Relaxed point defects in Zn3SiAl6P4Se8 (P2)

Each is one defect in a periodic cell, named by the atoms that it adds and removes. Nearby atoms may have rearranged, and its site needn't be the most stable one. Unless it was free, the lattice is the bulk crystal's, which may come from another functional.

One P vacancy (Al24P15Se32Si4Zn12, charge -2, atomic moments summing to 0.4 μB), loosely relaxed in r2SCAN:
87
Lattice="-0.0328 0 10.968 -10.8244 0 -5.4701 0 -16.6374 0" pbc="T T T"
Al -10.813 -11.167 -5.461
Se -9.345 -15.248 -4.063
P -9.457 -4.211 -4.102
Se -9.61 -9.854 -3.943
Zn -10.667 -13.507 -2.73
Al -8.12 -5.604 -2.728
Al -10.819 -2.852 -2.73
Al -8.681 -11.94 -2.026
Se -6.977 -10.09 -1.475
Se -3.957 -1.417 -1.451
Se -6.801 -15.363 -1.376
P -4.017 -12.575 -1.377
Se -9.539 -7.036 -1.407
Se -4.141 -7.024 -1.436
P -6.773 -4.206 -1.371
Se -9.416 -1.39 -1.441
Al -10.698 -11.249 -0.267
Si -7.976 -13.689 -0.209
Zn -5.336 -16.624 0.029
Zn -0.012 -16.565 0.007
Zn -10.781 -16.496 -0.016
Si -2.703 -13.823 -0.023
Al -5.448 -11.233 -0.015
Zn -8.125 -8.534 0.026
Zn -2.693 -8.46 -0.014
Al -10.837 -5.589 0.01
Al -5.424 -5.581 0.004
Al -2.689 -2.856 -0.003
Al -8.124 -2.825 0.009
Se -9.227 -15.129 1.246
P -1.454 -12.509 1.307
Se -3.826 -15.266 1.395
P -6.717 -12.62 1.387
Se -4.226 -9.722 1.426
Se -6.713 -7.033 1.427
Se -1.286 -7.014 1.427
P -9.48 -4.213 1.383
P -4.06 -4.218 1.378
Se -1.407 -1.409 1.439
Se -9.61 -9.827 1.484
Se -6.811 -1.397 1.455
Zn -10.79 -13.811 2.671
Al -8.108 -11.257 2.735
Al -2.793 -11.17 2.741
Al -2.719 -5.596 2.749
Al -10.842 -2.838 2.74
Zn -5.38 -13.883 2.808
Al -8.139 -5.603 2.752
Al -5.417 -2.854 2.752
Se -1.396 -15.089 4.041
Se -1.363 -9.698 3.988
Se -4.177 -7.013 4.05
Se -4.007 -1.381 4.037
Se -6.973 -15.281 4.133
Se -6.689 -9.795 4.06
Se -9.545 -7.042 4.071
P -6.795 -4.206 4.115
P -1.365 -4.211 4.107
Se -9.453 -1.38 4.052
P -9.453 -12.582 4.171
P -4.077 -12.535 4.226
Zn -5.411 -16.566 5.489
Si -8.147 -13.853 5.544
Si -2.665 -13.794 5.461
Zn -2.798 -8.472 5.509
Al -10.836 -5.589 5.484
Al -5.453 -5.579 5.497
Al -8.143 -2.818 5.49
Al -2.709 -2.819 5.48
Al -5.576 -11.267 5.628
Zn -8.221 -8.579 5.576
P -1.337 -12.494 6.729
Se -3.835 -15.25 6.823
Se -6.74 -7.034 6.924
Se -1.316 -7.03 6.913
P -4.074 -4.203 6.854
Se -6.825 -1.388 6.928
Se -1.385 -1.362 6.885
P -7.009 -12.589 6.998
Se -4.247 -9.773 7.017
Zn -5.445 -13.89 8.179
Al -2.697 -11.206 8.193
Al -2.735 -5.593 8.221
Al -5.431 -2.849 8.234
Se -1.271 -9.736 9.459
Se -1.528 -15.23 9.561
P -1.371 -4.219 9.579

One Zn vacancy (Al24P16Se32Si4Zn11, charge -1, atomic moments summing to 0.6 μB), relaxed in r2SCAN:
87
Lattice="-0.0328 0 10.968 -10.8244 0 -5.4701 0 -16.6374 0" pbc="T T T"
Al -10.793 -5.574 -5.455
Al -10.77 -11.204 -5.42
Se -9.302 -15.283 -4.099
P -9.488 -4.155 -4.084
Se -9.565 -9.786 -4.015
Al -8.179 -11.206 -2.787
Al -8.141 -5.579 -2.764
Al -5.41 -2.859 -2.733
Se -6.686 -9.786 -1.477
Se -4.176 -7.029 -1.474
Se -6.949 -15.288 -1.378
Se -9.553 -7.023 -1.43
P -6.783 -4.219 -1.378
Se -9.428 -1.388 -1.421
Se -3.995 -1.404 -1.448
P -9.434 -12.593 -1.321
P -4.028 -12.579 -1.329
Zn -5.418 -16.62 -0.012
Zn -0.008 -16.615 -0.001
Si -8.131 -13.869 0.01
Si -2.715 -13.854 0.007
Al -10.823 -11.217 0.011
Al -5.439 -11.217 0.007
Zn -8.13 -8.456 0.009
Zn -2.715 -8.46 -0.032
Al -10.827 -5.582 0.017
Al -5.431 -5.582 0.004
Al -8.13 -2.842 0.011
Al -2.701 -2.844 0.002
P -6.829 -12.592 1.341
P -1.402 -12.58 1.327
Se -9.311 -15.29 1.399
Se -3.902 -15.282 1.374
Se -6.705 -7.024 1.449
Se -1.301 -7.028 1.417
P -9.477 -4.218 1.4
P -4.062 -4.215 1.373
Se -6.833 -1.387 1.442
Se -1.433 -1.384 1.449
Se -9.576 -9.785 1.495
Se -4.17 -9.762 1.463
Zn -5.426 -13.862 2.75
Zn -0.01 -13.863 2.738
Al -2.718 -11.212 2.746
Al -2.718 -5.599 2.746
Al -5.409 -2.828 2.731
Zn -10.847 -13.87 2.76
Al -8.084 -11.204 2.807
Al -8.117 -5.579 2.784
Al -0.026 -2.828 2.759
Se -6.698 -9.784 4.033
Se -1.266 -9.759 4.027
Se -9.451 -1.384 4.038
Se -4.003 -1.382 4.039
Se -6.957 -15.281 4.12
Se -1.533 -15.284 4.113
Se -4.135 -7.028 4.075
P -6.772 -4.153 4.104
P -1.372 -4.215 4.117
P -9.463 -12.593 4.158
P -4.033 -12.581 4.163
Se -9.281 -7.005 4.341
Al -5.493 -11.203 5.438
Zn -5.429 -16.615 5.49
Zn -0.019 -16.62 5.502
Si -8.147 -13.853 5.494
Si -2.717 -13.855 5.48
Zn -2.722 -8.461 5.524
Al -5.464 -5.57 5.475
Al -8.147 -2.809 5.494
Al -2.735 -2.844 5.486
Se -7.004 -7.003 6.651
P -6.832 -12.593 6.829
P -1.409 -12.578 6.818
Se -3.897 -15.278 6.862
P -4.09 -4.225 6.862
Se -6.842 -1.385 6.95
Se -1.441 -1.405 6.937
Se -4.212 -9.785 6.96
Se -1.26 -7.028 6.965
Zn -5.446 -13.87 8.225
Al -2.734 -11.208 8.23
Al -2.734 -5.594 8.23
Al -0.026 -2.859 8.226
Se -1.257 -9.783 9.498
Se -1.571 -15.279 9.593
P -1.376 -4.227 9.597

One Al vacancy (Al23P16Se32Si4Zn12, charge -3), relaxed in r2SCAN:
87
Lattice="-0.0328 0 10.968 -10.8244 0 -5.4701 0 -16.6374 0" pbc="T T T"
Al -10.741 -5.507 -5.415
P -9.378 -4.122 -4.186
Se -9.333 -15.284 -4.132
Se -9.563 -9.777 -4.021
Zn -10.827 -13.879 -2.754
Al -8.177 -5.502 -2.8
Al -10.768 -2.949 -2.783
Al -8.12 -11.218 -2.738
Se -6.684 -9.764 -1.455
Se -4.139 -7.018 -1.453
Se -6.959 -15.295 -1.37
Se -9.557 -7.01 -1.435
P -6.762 -4.204 -1.381
Se -9.44 -1.423 -1.425
Se -3.922 -1.43 -1.397
P -9.443 -12.579 -1.334
P -4.046 -12.583 -1.337
Si -8.13 -13.868 0.01
Si -2.732 -13.859 0.002
Al -10.828 -11.218 0.014
Al -5.433 -11.218 0.003
Zn -8.13 -8.351 0.011
Zn -2.707 -8.374 -0.007
Al -10.832 -5.558 0.019
Al -5.427 -5.558 0
Al -8.13 -2.856 0.008
Al -2.662 -2.86 0.047
Zn -5.413 -0.074 -0.027
P -1.413 -12.57 1.334
Se -9.297 -15.298 1.392
Se -3.923 -15.269 1.371
P -6.817 -12.58 1.352
Se -1.272 -7.034 1.428
P -9.496 -4.204 1.399
P -4.056 -4.231 1.389
Se -6.822 -1.423 1.443
Se -9.578 -9.765 1.473
Se -4.168 -9.766 1.457
Se -6.702 -7.009 1.454
Se -1.386 -1.408 1.486
Al -2.717 -11.2 2.746
Al -2.718 -5.615 2.745
Zn -10.845 -13.922 2.763
Zn -5.434 -13.88 2.774
Al -8.14 -11.218 2.757
Al -8.084 -5.503 2.82
Al -5.489 -2.946 2.799
Al -10.838 -2.775 2.777
Se -9.485 -1.242 3.842
Se -6.696 -9.777 4.038
Se -1.267 -9.764 4.032
Se -9.58 -7.018 4.039
Se -4.047 -1.407 4.001
Se -1.511 -15.271 4.117
Se -4.166 -7.032 4.062
P -1.379 -4.231 4.098
Se -6.922 -15.287 4.155
P -9.457 -12.595 4.157
P -4.023 -12.571 4.156
P -6.881 -4.118 4.202
Al -5.522 -5.505 5.435
Al -2.774 -2.862 5.441
Zn -10.829 -0.138 5.405
Si -8.146 -13.891 5.492
Si -2.699 -13.858 5.485
Al -10.853 -11.231 5.494
Al -5.441 -11.23 5.493
Zn -2.731 -8.372 5.496
Zn -8.146 -8.334 5.493
Zn -0.023 -0.075 5.518
Zn -5.454 -0.14 5.587
Se -3.887 -15.254 6.832
P -6.837 -12.596 6.83
P -1.39 -12.58 6.827
Se -6.713 -7.018 6.949
Se -1.297 -7.017 6.942
P -4.109 -4.209 6.855
Se -1.515 -1.433 6.885
Se -4.181 -9.783 6.954
Se -6.808 -1.244 7.139
Zn -5.446 -13.922 8.22
Al -2.735 -11.229 8.23
Al -2.735 -5.539 8.228
Al -5.456 -2.773 8.209
Se -1.288 -9.783 9.503
Se -1.574 -15.256 9.625
P -1.361 -4.21 9.602

One Al vacancy (Al23P16Se32Si4Zn12, charge -2, atomic moments summing to 0.5 μB), relaxed in r2SCAN:
87
Lattice="-0.0328 0 10.968 -10.8244 0 -5.4701 0 -16.6374 0" pbc="T T T"
P -9.424 -4.189 -4.176
Se -9.333 -15.285 -4.136
Se -9.57 -9.774 -4.011
Zn -10.821 -13.877 -2.753
Al -8.109 -5.524 -2.783
Al -10.772 -2.861 -2.802
Al -8.124 -11.224 -2.736
Se -6.674 -9.778 -1.464
Se -9.545 -6.996 -1.453
Se -6.943 -15.292 -1.362
Se -4.142 -7.011 -1.435
P -6.746 -4.185 -1.385
Se -9.404 -1.407 -1.447
Se -3.946 -1.408 -1.391
P -9.439 -12.588 -1.324
P -4.042 -12.574 -1.331
Si -8.125 -13.876 0.014
Si -2.724 -13.851 0
Al -10.827 -11.213 0.006
Al -5.431 -11.217 0.012
Zn -8.129 -8.379 -0.015
Zn -2.709 -8.39 -0.009
Al -10.821 -5.544 0.001
Al -5.431 -5.549 0.012
Al -8.126 -2.854 0.012
Al -2.691 -2.851 0.044
Zn -10.84 -0.054 0.004
Zn -5.429 -0.065 0.015
P -1.405 -12.573 1.335
Se -9.327 -15.286 1.386
Se -3.919 -15.261 1.369
P -6.82 -12.584 1.352
Se -6.712 -7.023 1.435
Se -1.282 -7.016 1.422
P -9.497 -4.2 1.404
P -4.088 -4.2 1.41
Se -9.577 -9.765 1.466
Se -4.171 -9.761 1.466
Se -6.859 -1.417 1.484
Se -1.411 -1.382 1.472
Al -2.718 -11.203 2.742
Al -2.717 -5.58 2.739
Zn -5.439 -13.882 2.777
Al -8.138 -11.213 2.755
Al -8.1 -5.535 2.793
Al -5.516 -2.912 2.843
Al -10.845 -2.79 2.787
Se -6.686 -9.773 4.033
Se -1.257 -9.765 4.012
Se -9.572 -7.028 4.037
Se -4.042 -1.405 4.016
Se -1.52 -15.258 4.117
Se -4.133 -7.03 4.052
P -1.348 -4.198 4.075
Se -9.458 -1.491 4.116
Se -6.933 -15.294 4.154
P -9.454 -12.583 4.161
P -4.03 -12.571 4.153
P -6.88 -4.192 4.216
Al -5.473 -5.535 5.448
Al -2.744 -2.844 5.449
Zn -10.848 -0.081 5.392
Si -8.145 -13.884 5.491
Si -2.713 -13.85 5.49
Al -10.855 -11.225 5.495
Al -5.438 -11.225 5.494
Zn -8.146 -8.372 5.493
Zn -2.716 -8.396 5.484
Al -10.826 -5.54 5.483
Zn -5.454 -0.107 5.598
Se -3.898 -15.255 6.842
P -6.837 -12.59 6.826
P -1.396 -12.566 6.814
P -4.091 -4.206 6.849
Se -6.704 -7.025 6.932
Se -1.291 -7.006 6.913
Se -1.473 -1.405 6.898
Se -4.179 -9.773 6.953
Se -6.834 -1.327 7.054
Zn -5.445 -13.897 8.224
Zn -0.024 -13.876 8.227
Al -2.737 -11.224 8.227
Al -2.744 -5.558 8.216
Al -5.443 -2.762 8.195
Se -1.285 -9.779 9.498
Se -1.569 -15.249 9.604
P -1.395 -4.211 9.586

One Si vacancy (Al24P16Se32Si3Zn12, charge -4), loosely relaxed in r2SCAN:
87
Lattice="-0.0328 0 10.968 -10.8244 0 -5.4701 0 -16.6374 0" pbc="T T T"
Al -10.822 -5.562 -5.469
P -9.465 -4.188 -4.107
Se -9.576 -9.768 -3.992
Se -9.374 -15.483 -3.881
Zn -10.758 -13.943 -2.808
Al -8.011 -11.28 -2.822
Al -8.125 -5.581 -2.751
Se -6.916 -15.229 -1.358
P -9.423 -12.56 -1.355
Se -6.651 -9.747 -1.447
Se -9.535 -7.023 -1.429
Se -4.134 -7.025 -1.414
P -6.774 -4.224 -1.381
Se -9.424 -1.412 -1.409
Se -4.031 -1.404 -1.421
P -3.999 -12.549 -1.311
Zn -5.417 -16.52 0.048
Si -8.129 -13.826 0.008
Si -2.656 -13.836 -0.016
Al -10.821 -11.233 -0.007
Al -5.439 -11.23 0.024
Zn -8.13 -8.495 0.01
Zn -2.714 -8.484 0.015
Al -10.819 -5.582 0.01
Al -5.44 -5.584 0.011
Al -8.13 -2.854 0.011
Al -2.737 -2.855 0.002
Zn -0.001 -16.453 0.106
P -1.359 -12.559 1.325
Se -9.342 -15.228 1.375
Se -3.845 -15.214 1.37
P -6.835 -12.562 1.371
Se -1.293 -7.007 1.437
P -9.485 -4.222 1.403
P -4.093 -4.223 1.382
Se -6.836 -1.412 1.431
Se -1.457 -1.448 1.418
Se -9.609 -9.751 1.465
Se -4.174 -9.768 1.5
Se -6.724 -7.023 1.451
Al -2.716 -11.263 2.747
Al -2.718 -5.573 2.746
Al -0.012 -2.821 2.731
Zn -5.502 -13.944 2.828
Zn -10.803 -13.699 2.81
Al -8.245 -11.281 2.841
Al -8.134 -5.58 2.772
Al -10.844 -2.839 2.771
Al -5.423 -2.821 2.761
Se -6.89 -15.476 3.909
Se -6.684 -9.765 4.009
Se -1.258 -9.764 3.991
Se -1.588 -15.216 4.118
Se -9.558 -7.012 4.081
Se -4.142 -7.008 4.055
P -6.795 -4.187 4.127
P -1.344 -4.222 4.108
Se -9.492 -1.383 4.073
Se -3.98 -1.445 4.072
P -9.37 -12.659 4.25
P -4.077 -12.56 4.165
Zn -0.019 -16.521 5.443
Zn -5.434 -16.448 5.387
Al -10.757 -11.28 5.403
Si -2.774 -13.834 5.502
Zn -8.145 -8.525 5.495
Zn -2.721 -8.484 5.475
Al -5.436 -5.561 5.489
Al -2.702 -2.854 5.488
Al -8.147 -2.77 5.495
Al -5.535 -11.277 5.582
P -6.919 -12.656 6.735
P -1.435 -12.548 6.803
Se -3.92 -15.24 6.908
Se -4.181 -9.734 6.948
Se -6.731 -7.01 6.909
Se -1.299 -7.024 6.904
P -4.068 -4.223 6.874
Se -6.801 -1.383 6.916
Se -1.408 -1.404 6.911
Zn -5.49 -13.695 8.179
Al -2.733 -11.182 8.231
Al -2.734 -5.609 8.23
Al -5.451 -2.84 8.218
Se -1.285 -9.733 9.511
Se -1.546 -15.247 9.55
P -1.4 -4.223 9.586

One Si vacancy (Al24P16Se32Si3Zn12, charge -3, atomic moments summing to 0.6 μB), loosely relaxed in r2SCAN:
87
Lattice="-0.0328 0 10.968 -10.8244 0 -5.4701 0 -16.6374 0" pbc="T T T"
Al -10.819 -5.566 -5.468
P -9.465 -4.19 -4.102
Se -9.364 -15.348 -4.04
Se -9.585 -9.763 -3.991
Zn -10.784 -13.946 -2.802
Al -8.053 -11.288 -2.83
Al -8.125 -5.578 -2.74
Se -6.661 -9.774 -1.468
Se -6.936 -15.244 -1.375
P -9.436 -12.579 -1.351
Se -9.536 -7.024 -1.423
Se -4.145 -7.019 -1.426
P -6.778 -4.204 -1.373
Se -9.421 -1.387 -1.431
Se -4.024 -1.399 -1.431
P -4.021 -12.562 -1.329
Zn -10.833 -16.546 0
Zn -5.424 -16.547 0.021
Si -8.131 -13.838 0.01
Si -2.687 -13.843 -0.013
Al -10.818 -11.231 -0.001
Al -5.442 -11.231 0.019
Zn -8.129 -8.506 0.004
Zn -2.724 -8.463 0.007
Al -10.818 -5.579 0.013
Al -5.441 -5.58 0.007
Al -2.734 -2.851 -0.002
Al -8.131 -2.822 0.013
Zn -0.027 -16.525 0.115
P -1.387 -12.566 1.325
Se -9.321 -15.244 1.4
Se -3.867 -15.243 1.373
P -6.825 -12.579 1.368
Se -6.725 -7.027 1.439
Se -1.291 -7.011 1.435
P -9.48 -4.206 1.397
P -4.085 -4.223 1.378
Se -1.462 -1.444 1.44
Se -9.599 -9.765 1.478
Se -4.181 -9.763 1.488
Se -6.836 -1.387 1.457
Al -2.717 -11.242 2.743
Al -2.717 -5.579 2.746
Al -0.01 -2.832 2.739
Zn -5.472 -13.943 2.816
Zn -10.802 -13.743 2.833
Al -8.215 -11.283 2.843
Al -8.133 -5.581 2.762
Al -10.84 -2.837 2.773
Al -5.424 -2.835 2.753
Se -6.678 -9.761 4.006
Se -1.255 -9.764 4
Se -3.973 -1.442 4.046
Se -6.898 -15.296 4.113
Se -1.565 -15.24 4.118
Se -9.558 -7.012 4.074
Se -4.144 -7.012 4.055
P -6.796 -4.189 4.124
P -1.35 -4.221 4.113
Se -9.482 -1.374 4.075
P -4.045 -12.567 4.161
P -9.393 -12.634 4.267
Zn -5.41 -16.538 5.379
Al -10.794 -11.262 5.429
Si -2.746 -13.844 5.503
Al -5.495 -11.257 5.545
Zn -8.145 -8.513 5.495
Zn -2.713 -8.465 5.48
Al -5.438 -5.565 5.488
Al -8.149 -2.781 5.494
Al -2.702 -2.849 5.493
P -6.884 -12.633 6.718
P -1.413 -12.562 6.818
Se -3.911 -15.26 6.886
Se -4.175 -9.74 6.947
Se -6.732 -7.009 6.915
Se -1.291 -7.019 6.914
P -4.072 -4.218 6.869
Se -6.815 -1.379 6.918
Se -1.412 -1.399 6.923
Zn -5.486 -13.749 8.159
Al -2.734 -11.193 8.228
Al -2.734 -5.601 8.23
Al -5.451 -2.838 8.217
Se -1.295 -9.738 9.509
Se -1.559 -15.257 9.569
P -1.395 -4.217 9.589

One interstitial Se atom (Al24P16Se33Si4Zn12, charge -2), loosely relaxed in r2SCAN:
89
Lattice="-0.0328 0 10.968 -10.8244 0 -5.4701 0 -16.6374 0" pbc="T T T"
Se -9.282 -15.283 -4.117
P -9.626 -4.341 -4.125
Se -9.549 -9.791 -3.991
Al -8.1 -11.275 -2.753
Al -8.042 -5.476 -2.795
Zn -10.785 -13.865 -2.736
Al -10.827 -2.892 -2.722
Al -5.321 -2.606 -2.688
Se -6.633 -9.826 -1.531
Se -4.119 -7.053 -1.486
Se -9.525 -6.983 -1.524
Se -9.382 -1.429 -1.477
P -6.698 -4.138 -1.37
P -4.027 -12.612 -1.339
P -9.448 -12.547 -1.293
Se -6.97 -15.168 -1.217
Se -3.781 -1.394 -1.247
Zn -8.137 -8.461 -0.156
Si -2.704 -13.845 0.024
Al -5.429 -11.251 -0.001
Al -10.826 -11.145 0.002
Zn -2.762 -8.46 -0.032
Al -0.064 -5.735 0.012
Al -5.415 -5.589 -0.048
Al -8.116 -2.872 -0.001
Zn -10.794 -0.003 -0.018
Zn -5.37 0 -0.001
Zn -0.007 -0.025 0.015
Si -8.163 -13.773 0.135
Al -2.627 -2.911 0.111
P -1.379 -12.563 1.347
Se -6.685 -7.175 1.288
P -9.572 -4.259 1.283
Se -9.354 -15.259 1.439
Se -3.885 -15.239 1.414
P -6.822 -12.512 1.427
Se -9.548 -9.717 1.446
P -4.074 -4.271 1.382
Se -6.857 -1.384 1.426
Se -4.191 -9.788 1.459
Se -1.367 -7.135 1.46
Se -1.382 -1.395 1.525
Al -8.27 -5.826 2.469
Al -2.702 -11.183 2.738
Al -5.534 -2.934 2.697
Zn -5.422 -13.856 2.783
Al -8.125 -11.142 2.795
Al -2.785 -5.651 2.763
P -6.977 -4.475 3.726
Se -1.283 -9.712 4.016
Se -9.625 -7.15 4.032
Se -4.105 -1.477 4.024
Se -9.511 -1.412 3.962
Se -6.914 -15.31 4.124
Se -1.479 -15.256 4.079
P -3.998 -12.548 4.144
Se -6.66 -9.739 4.08
Se -4.243 -6.924 4.148
P -1.417 -4.237 4.06
P -9.433 -12.564 4.169
Al -8.501 -3.247 5.109
Al -0.069 -5.613 5.382
Si -8.113 -13.888 5.47
Si -2.616 -13.784 5.452
Al -10.84 -11.22 5.505
Al -5.415 -11.233 5.509
Zn -8.124 -8.379 5.531
Zn -2.789 -8.359 5.464
Al -2.747 -2.883 5.485
Al -5.606 -5.259 5.568
Zn -5.375 -0.017 5.578
Se -6.548 -3.099 6.273
Se -3.766 -15.178 6.788
P -6.8 -12.642 6.822
P -1.349 -12.514 6.815
Se -1.241 -7.089 6.892
Se -6.699 -6.979 6.92
Se -1.438 -1.394 6.866
Se -4.177 -9.773 6.965
P -3.925 -4.208 6.99
Se -6.312 -0.448 7.704
Zn -5.423 -14 8.217
Zn -0.026 -13.845 8.248
Al -2.737 -11.232 8.228
Al -2.636 -5.631 8.234
Al -0.088 -2.9 8.161
Se -1.283 -9.794 9.498
Se -1.538 -15.248 9.623
P -1.334 -4.269 9.637

One interstitial Se atom (Al24P16Se33Si4Zn12, charge -1, atomic moments summing to 0.6 μB), loosely relaxed in r2SCAN:
89
Lattice="-0.0328 0 10.968 -10.8244 0 -5.4701 0 -16.6374 0" pbc="T T T"
Se -9.288 -15.284 -4.117
P -9.624 -4.341 -4.107
Se -9.55 -9.778 -4
Al -8.102 -11.254 -2.755
Al -8.091 -5.527 -2.764
Zn -10.8 -13.871 -2.739
Al -5.314 -2.707 -2.659
Se -6.637 -9.811 -1.515
Se -9.545 -7.009 -1.493
Se -4.132 -7.047 -1.472
Se -9.408 -1.432 -1.454
P -6.734 -4.162 -1.384
Se -6.913 -15.217 -1.299
P -9.433 -12.569 -1.318
P -4.001 -12.577 -1.325
Se -3.812 -1.409 -1.277
Zn -8.136 -8.469 -0.113
Zn -10.816 -16.635 -0.008
Si -2.693 -13.85 0.016
Al -10.812 -11.177 -0.003
Al -5.418 -11.234 0.008
Zn -2.758 -8.464 -0.024
Al -0.073 -5.729 0.01
Al -5.418 -5.583 -0.036
Al -8.121 -2.863 0.009
Zn -5.363 -0.003 0.009
Zn -0.013 -0.014 0.006
Si -8.13 -13.802 0.077
Al -2.634 -2.906 0.102
P -1.376 -12.568 1.341
Se -6.68 -7.156 1.312
P -9.541 -4.257 1.319
Se -9.311 -15.279 1.4
Se -3.874 -15.252 1.405
P -6.803 -12.545 1.4
P -4.081 -4.252 1.393
Se -6.846 -1.389 1.436
Se -4.19 -9.777 1.477
Se -9.554 -9.744 1.457
Se -1.367 -7.125 1.464
Se -1.383 -1.396 1.51
Al -8.234 -5.808 2.53
Zn -10.828 -13.866 2.749
Al -2.703 -11.196 2.736
Al -5.503 -2.898 2.736
Zn -5.416 -13.873 2.781
Al -8.118 -11.176 2.777
Al -2.777 -5.64 2.761
Al -0.018 -2.89 2.757
P -6.94 -4.439 3.82
Se -1.267 -9.738 4.012
Se -9.616 -7.131 4.037
Se -9.535 -1.412 3.952
Se -4.054 -1.416 4.018
Se -6.916 -15.324 4.141
Se -1.504 -15.258 4.095
Se -6.666 -9.742 4.057
Se -4.221 -6.964 4.129
P -1.414 -4.239 4.081
P -9.436 -12.579 4.159
P -4.005 -12.56 4.15
Al -8.552 -3.226 5.134
Al -0.054 -5.606 5.416
Si -8.118 -13.884 5.473
Si -2.643 -13.799 5.472
Al -10.835 -11.219 5.497
Al -5.419 -11.223 5.494
Zn -8.123 -8.388 5.518
Zn -2.756 -8.389 5.467
Al -5.537 -5.357 5.53
Al -2.747 -2.858 5.47
Zn -5.344 -16.576 5.6
Se -6.54 -2.788 6.107
P -6.809 -12.617 6.815
P -1.353 -12.532 6.815
Se -3.777 -15.181 6.86
Se -1.251 -7.079 6.903
Se -6.706 -6.962 6.922
P -3.978 -4.209 6.949
Se -1.452 -1.396 6.878
Se -4.175 -9.772 6.956
Se -6.473 -0.626 7.653
Zn -5.403 -13.889 8.235
Al -2.717 -11.213 8.224
Al -2.669 -5.635 8.224
Al -0.101 -2.905 8.161
Se -1.269 -9.776 9.498
Se -1.534 -15.253 9.607
P -1.359 -4.275 9.625

One interstitial P atom (Al24P17Se32Si4Zn12, charge +1), loosely relaxed in r2SCAN:
89
Lattice="-0.0328 0 10.968 -10.8244 0 -5.4701 0 -16.6374 0" pbc="T T T"
Se -9.396 -15.182 -4.408
Se -9.607 -9.714 -4.065
P -9.47 -4.208 -4.12
P -10.435 -13.262 -3.759
Zn -5.525 -13.871 -2.762
Al -8.259 -11.302 -2.823
Al -8.121 -5.587 -2.758
Al -10.83 -2.858 -2.75
Zn -10.783 -13.964 -1.65
Se -6.722 -9.831 -1.526
Se -9.559 -7.028 -1.471
Se -4.156 -7.031 -1.466
Se -9.431 -1.376 -1.46
Se -4.009 -1.404 -1.479
P -4.102 -12.571 -1.424
P -6.785 -4.205 -1.39
Se -6.99 -15.261 -1.326
P -9.252 -12.456 -0.95
Si -2.811 -13.926 -0.192
Zn -8.096 -8.402 -0.055
Al -5.428 -11.206 -0.03
Zn -2.7 -8.387 -0.032
Al -10.835 -5.581 -0.026
Al -5.423 -5.575 -0.024
Al -2.728 -2.853 -0.023
Al -8.133 -2.836 -0.013
Zn -5.429 -0.036 -0.027
Zn -10.81 -0.096 0.103
Si -7.995 -13.865 0.204
Al -10.83 -11.13 0.168
P -1.516 -12.485 0.965
Se -3.846 -15.306 1.306
P -6.661 -12.573 1.444
Se -4.102 -9.811 1.442
Se -6.678 -7.037 1.418
Se -1.278 -7.034 1.436
P -9.475 -4.229 1.351
P -4.07 -4.218 1.355
Se -6.838 -1.404 1.442
Se -1.444 -1.396 1.439
Se -9.296 -15.309 1.451
Se -9.542 -9.641 1.536
Zn -10.827 -13.863 2.73
Al -2.665 -11.249 2.746
Al -8.057 -11.137 2.698
Al -8.126 -5.603 2.717
Al -2.718 -5.587 2.719
Al -5.431 -2.873 2.727
Zn -5.272 -13.9 2.764
Se -6.873 -15.305 4.012
P -9.416 -12.52 4.028
Se -1.203 -9.808 4.011
Se -6.636 -9.72 4.015
Se -9.572 -7.012 4.036
Se -4.153 -7.031 4.007
Se -9.436 -1.418 3.999
Se -4.016 -1.412 4.019
P -6.793 -4.223 4.096
P -1.37 -4.208 4.083
P -3.978 -12.595 4.189
Se -1.691 -15.41 4.286
Si -8.044 -13.806 5.275
Al -10.808 -11.105 5.32
Zn -2.724 -8.413 5.446
Al -5.423 -11.193 5.468
Zn -8.126 -8.383 5.471
Al -5.431 -5.588 5.464
Al -8.146 -2.851 5.471
Al -2.727 -2.857 5.471
Zn -5.434 -0.03 5.465
Si -2.782 -13.867 5.613
P -6.864 -12.582 6.752
P -4.095 -4.211 6.84
Se -4.013 -15.289 6.919
P -1.427 -12.566 6.871
Se -4.198 -9.736 6.925
Se -6.703 -7.022 6.925
Se -1.3 -7.017 6.884
Se -6.888 -1.372 6.919
Se -1.454 -1.437 6.967
Al -2.767 -11.167 8.219
Al -2.746 -5.596 8.202
Al -5.464 -2.854 8.204
Al -0.025 -2.913 8.206
Se -1.299 -9.657 9.376
Se -1.587 -15.307 9.452
P -1.398 -4.234 9.586
Zn -0.182 -0.136 10.802
Al -0.035 -5.586 10.96
